Relaxed structures from a DFT study of F on C's site in SiC (P63mc); 4H polytype

They can include metastable forms, forms that only their symmetry keeps from distorting, and reference structures, such as a clean host or a free molecule. Many lattices were held, and may come from another functional. Learned potentials proposed many of the starting structures, and made any amorphous part.

A supercell with the defect (47 C, 1 F and 48 Si atoms, charge +1), relaxed in r2SCAN:
96
Lattice="9.2337 5.3311 0 -9.2337 5.3311 0 0 5.3311 10.0772" pbc="T T T"
Si 1.539 2.658 0.002
Si -9.226 5.335 0.014
Si -3.081 5.329 0.002
Si 0.027 5.321 0.015
Si 3.083 5.329 0.002
Si -1.521 7.988 0.004
Si 1.562 7.989 0.024
C -1.546 2.67 1.889
C 1.537 2.664 1.897
C -6.16 5.333 1.889
C -3.094 5.341 1.88
C 0.018 5.334 1.888
C 3.079 5.329 1.892
C 6.155 5.316 1.866
C -4.619 8.002 1.882
C -1.546 8.001 1.892
C 1.54 7.996 1.906
C 4.603 8 1.873
C -0.003 10.668 1.904
Si 0.002 1.777 2.512
Si -4.623 4.444 2.511
Si 1.544 4.441 2.527
Si 4.617 4.444 2.519
Si -1.541 4.477 2.469
Si -6.156 7.107 2.521
Si -3.084 7.117 2.515
Si -0.001 7.108 2.524
Si 3.073 7.104 2.52
Si 6.126 7.093 2.463
Si -1.54 9.774 2.523
Si 1.539 9.775 2.527
C 6.11 7.097 4.346
C 1.539 4.44 4.421
C -1.553 4.486 4.351
C -6.162 7.112 4.416
C -3.089 7.123 4.407
C -0.011 7.097 4.421
C 3.061 7.106 4.411
C -4.611 9.786 4.417
C -1.539 9.777 4.418
C 1.532 9.779 4.421
C 4.608 9.776 4.406
C -0.03 12.457 4.448
Si 7.625 8.036 4.724
Si -0.004 5.315 5.04
Si 3.078 5.334 5.041
Si -3.101 5.359 5.011
Si -4.621 8.014 5.037
Si -1.543 7.997 5.04
Si 1.522 7.992 5.038
Si 4.582 8.002 5.012
Si -3.067 10.675 5.039
Si 3.071 10.667 5.039
Si -7.693 8.006 5.052
Si -0.007 10.658 5.053
F 7.1 8.333 6.408
C -0.037 5.238 6.933
C -4.6 8.037 6.925
C -1.534 7.99 6.927
C 1.511 7.962 6.925
C 4.557 8 6.913
C 0.05 10.63 6.934
C -6.147 10.662 6.927
C -3.017 10.743 6.933
C 3.091 10.655 6.927
C 6.126 10.711 6.912
C 1.592 13.302 6.932
Si -1.54 6.207 7.561
Si 1.523 6.177 7.56
Si -6.136 8.896 7.561
Si -3.049 8.92 7.557
Si 0.004 8.862 7.562
Si 3.028 8.877 7.559
Si 5.926 9.017 7.568
Si 1.572 11.535 7.562
Si -4.609 11.561 7.561
Si 4.601 11.598 7.557
Si -1.399 11.548 7.652
Si 0.07 14.097 7.653
C -3.072 8.892 9.45
C 6.168 8.876 9.402
C -4.615 11.552 9.449
C 4.619 11.554 9.448
C -1.532 6.217 9.452
C 1.538 6.214 9.454
C -6.152 8.888 9.452
C 0.007 8.881 9.455
C 3.075 8.883 9.453
C -1.521 11.532 9.51
C 1.55 11.552 9.455
C 0.026 14.214 9.514
Si -4.616 8.003 10.065
Si -1.534 7.999 10.066
Si -6.155 10.66 10.076
Si 6.164 10.667 10.061
Si -4.624 13.317 10.072

A supercell with the defect (47 C, 1 F and 48 Si atoms, charge +1), relaxed in HSE06:
96
Lattice="9.2337 5.3311 0 -9.2337 5.3311 0 0 5.3311 10.0772" pbc="T T T"
Si 1.539 2.658 0.001
Si -9.226 5.334 0.014
Si -3.081 5.33 0.001
Si 0.027 5.321 0.014
Si 3.083 5.33 0.001
Si -1.521 7.988 0.006
Si 1.561 7.99 0.024
C -1.546 2.67 1.891
C 1.537 2.664 1.897
C -6.16 5.333 1.89
C -3.094 5.342 1.88
C 0.018 5.334 1.889
C 3.079 5.329 1.892
C 6.155 5.315 1.866
C -4.619 8.002 1.883
C -1.546 8.001 1.893
C 1.54 7.996 1.907
C 4.603 8 1.872
C -0.003 10.667 1.905
Si 0.002 1.777 2.512
Si -4.623 4.444 2.511
Si 1.544 4.441 2.527
Si 4.617 4.444 2.519
Si -1.541 4.477 2.467
Si -6.155 7.107 2.521
Si -3.085 7.117 2.516
Si -0.001 7.108 2.525
Si 3.073 7.104 2.52
Si 6.125 7.092 2.462
Si -1.54 9.774 2.523
Si 1.54 9.775 2.527
C 6.109 7.096 4.345
C 1.539 4.439 4.421
C -1.554 4.487 4.35
C -6.162 7.112 4.417
C -3.089 7.124 4.408
C -0.011 7.097 4.422
C 3.061 7.106 4.411
C -4.611 9.786 4.418
C -1.539 9.777 4.419
C 1.532 9.778 4.421
C 4.608 9.776 4.406
C -0.03 12.456 4.447
Si 7.624 8.036 4.72
Si -0.004 5.315 5.04
Si 3.078 5.333 5.041
Si -3.101 5.359 5.011
Si -4.622 8.014 5.038
Si -1.543 7.997 5.04
Si 1.522 7.992 5.038
Si 4.582 8.002 5.012
Si -3.067 10.675 5.039
Si 3.072 10.666 5.038
Si -7.693 8.005 5.052
Si -0.007 10.658 5.052
F 7.1 8.333 6.407
C -0.039 5.233 6.935
C -4.599 8.039 6.925
C -1.533 7.99 6.928
C 1.51 7.96 6.926
C 4.557 8 6.913
C 0.05 10.63 6.935
C -6.147 10.661 6.927
C -3.013 10.746 6.935
C 3.092 10.654 6.927
C 6.126 10.712 6.912
C 1.592 13.302 6.932
Si -1.539 6.207 7.561
Si 1.522 6.175 7.56
Si -6.136 8.896 7.561
Si -3.048 8.922 7.557
Si 0.004 8.863 7.562
Si 3.027 8.877 7.559
Si 5.926 9.018 7.567
Si 1.572 11.535 7.562
Si -4.608 11.561 7.561
Si 4.601 11.599 7.557
Si -1.395 11.555 7.652
Si 0.067 14.09 7.654
C -3.072 8.892 9.45
C 6.168 8.876 9.403
C -4.615 11.552 9.449
C 4.62 11.554 9.448
C -1.532 6.217 9.453
C 1.538 6.214 9.454
C -6.152 8.888 9.452
C 0.007 8.882 9.456
C 3.075 8.883 9.453
C -1.521 11.533 9.51
C 1.55 11.552 9.455
C 0.025 14.213 9.515
Si -4.616 8.004 10.064
Si -1.534 7.999 10.067
Si -6.155 10.66 10.076
Si 6.164 10.667 10.06
Si -4.624 13.318 10.072

A supercell with the defect (47 C, 1 F and 48 Si atoms, charge +1), relaxed in PBEsol:
96
Lattice="9.2337 5.3311 0 -9.2337 5.3311 0 0 5.3311 10.0772" pbc="T T T"
Si 1.539 2.659 0.001
Si -9.227 5.337 0.014
Si -3.084 5.329 0.002
Si 0.027 5.322 0.013
Si 3.083 5.33 0.001
Si -1.523 7.989 0.007
Si 1.561 7.99 0.023
C -1.546 2.67 1.892
C 1.537 2.665 1.896
C -6.16 5.333 1.889
C -3.096 5.342 1.881
C 0.019 5.335 1.887
C 3.079 5.329 1.891
C 6.155 5.315 1.867
C -4.62 8.002 1.884
C -1.546 8.001 1.894
C 1.539 7.996 1.906
C 4.602 8 1.872
C -0.003 10.667 1.904
Si 0.003 1.776 2.511
Si -4.623 4.444 2.512
Si 1.544 4.441 2.527
Si 4.616 4.444 2.52
Si -1.541 4.478 2.467
Si -6.155 7.107 2.521
Si -3.085 7.116 2.517
Si -0.001 7.108 2.525
Si 3.073 7.104 2.52
Si 6.125 7.092 2.462
Si -1.54 9.774 2.524
Si 1.539 9.775 2.527
C 6.109 7.094 4.348
C 1.539 4.44 4.42
C -1.552 4.489 4.351
C -6.161 7.112 4.416
C -3.089 7.123 4.409
C -0.011 7.098 4.421
C 3.062 7.106 4.411
C -4.612 9.785 4.417
C -1.54 9.777 4.418
C 1.533 9.778 4.42
C 4.609 9.776 4.407
C -0.024 12.453 4.442
Si 7.631 8.033 4.711
Si -0.003 5.318 5.04
Si 3.078 5.334 5.04
Si -3.099 5.357 5.013
Si -7.693 8.005 5.049
Si -4.622 8.013 5.038
Si -1.544 7.997 5.04
Si 1.523 7.993 5.038
Si 4.585 8.002 5.014
Si -3.069 10.673 5.039
Si -0.006 10.658 5.05
Si 3.072 10.666 5.039
F 7.139 8.311 6.425
C -0.035 5.244 6.933
C -4.601 8.037 6.925
C -1.535 7.991 6.927
C 1.511 7.963 6.925
C 4.561 7.997 6.913
C 0.046 10.634 6.933
C -6.149 10.661 6.926
C -3.021 10.738 6.934
C 3.091 10.655 6.926
C 6.13 10.709 6.912
C 1.586 13.303 6.929
Si -1.539 6.21 7.56
Si 1.522 6.179 7.559
Si -6.139 8.896 7.56
Si -3.052 8.92 7.557
Si 0.003 8.865 7.562
Si 3.03 8.878 7.559
Si 5.93 9.015 7.578
Si -1.415 11.54 7.649
Si 1.569 11.537 7.561
Si -4.611 11.559 7.56
Si 4.601 11.596 7.557
Si 0.07 14.116 7.651
C -3.074 8.892 9.45
C 6.167 8.876 9.411
C -4.617 11.552 9.449
C 4.619 11.554 9.448
C -1.533 6.218 9.452
C 1.537 6.215 9.453
C -6.154 8.888 9.45
C 0.006 8.883 9.455
C 3.075 8.884 9.453
C -1.524 11.533 9.509
C 1.549 11.553 9.453
C 0.023 14.216 9.513
Si -4.617 8.003 10.064
Si -1.535 8 10.067
Si -6.157 10.66 10.076
Si 6.163 10.668 10.062
Si -4.625 13.318 10.074

A supercell with the defect (47 C, 1 F and 48 Si atoms, charge +1), relaxed in RPBE:
96
Lattice="9.2337 5.3311 0 -9.2337 5.3311 0 0 5.3311 10.0772" pbc="T T T"
Si 1.539 2.659 0.001
Si -9.226 5.336 0.014
Si -3.083 5.33 0.001
Si 0.027 5.322 0.013
Si 3.083 5.33 0.001
Si -1.522 7.988 0.007
Si 1.561 7.99 0.023
C -1.546 2.67 1.892
C 1.538 2.665 1.896
C -6.16 5.333 1.889
C -3.096 5.343 1.88
C 0.019 5.335 1.888
C 3.079 5.329 1.892
C 6.155 5.314 1.866
C -4.62 8.002 1.884
C -1.546 8.001 1.895
C 1.539 7.996 1.907
C 4.602 8.001 1.872
C -0.003 10.666 1.905
Si 0.004 1.776 2.51
Si -4.624 4.444 2.512
Si 1.545 4.441 2.527
Si 4.616 4.444 2.52
Si -1.541 4.48 2.466
Si -6.155 7.107 2.521
Si -3.085 7.117 2.517
Si -0.001 7.108 2.526
Si 3.072 7.104 2.52
Si 6.124 7.091 2.46
Si -1.54 9.774 2.524
Si 1.539 9.774 2.527
C -1.552 4.491 4.349
C 6.107 7.094 4.345
C 1.539 4.44 4.42
C -6.161 7.112 4.416
C -3.089 7.124 4.408
C -0.011 7.097 4.422
C 3.061 7.106 4.411
C -4.611 9.786 4.418
C -1.539 9.777 4.419
C 1.532 9.778 4.421
C 4.608 9.776 4.406
C -0.024 12.453 4.442
Si 7.63 8.033 4.699
Si -0.003 5.316 5.042
Si 3.078 5.333 5.041
Si -3.101 5.358 5.012
Si -7.692 8.005 5.05
Si -4.622 8.014 5.038
Si -1.544 7.997 5.041
Si 1.522 7.992 5.038
Si 4.583 8.002 5.012
Si -3.067 10.674 5.041
Si 3.072 10.666 5.038
Si -0.006 10.657 5.051
F 7.135 8.313 6.423
C -0.039 5.233 6.935
C -4.6 8.04 6.926
C -1.535 7.99 6.928
C 1.509 7.96 6.926
C 4.558 7.997 6.912
C 0.048 10.633 6.933
C -6.148 10.662 6.927
C -3.014 10.747 6.936
C 3.092 10.654 6.926
C 6.129 10.712 6.912
C 1.588 13.302 6.929
Si -1.538 6.208 7.561
Si 1.52 6.174 7.56
Si -6.14 8.896 7.561
Si -3.049 8.925 7.557
Si 0.002 8.865 7.562
Si 3.027 8.877 7.559
Si 5.923 9.019 7.578
Si 1.571 11.536 7.561
Si -4.609 11.56 7.561
Si 4.601 11.598 7.557
Si -1.4 11.56 7.651
Si 0.06 14.092 7.653
C -3.073 8.892 9.45
C 6.168 8.875 9.41
C -4.616 11.552 9.449
C 4.619 11.554 9.448
C -1.533 6.218 9.453
C 1.537 6.214 9.453
C -6.154 8.888 9.451
C 0.006 8.883 9.455
C 3.075 8.884 9.453
C -1.523 11.533 9.511
C 1.549 11.553 9.453
C 0.023 14.215 9.515
Si -4.617 8.004 10.063
Si -1.535 8 10.067
Si -6.157 10.66 10.075
Si 6.163 10.667 10.062
Si -4.625 13.318 10.073
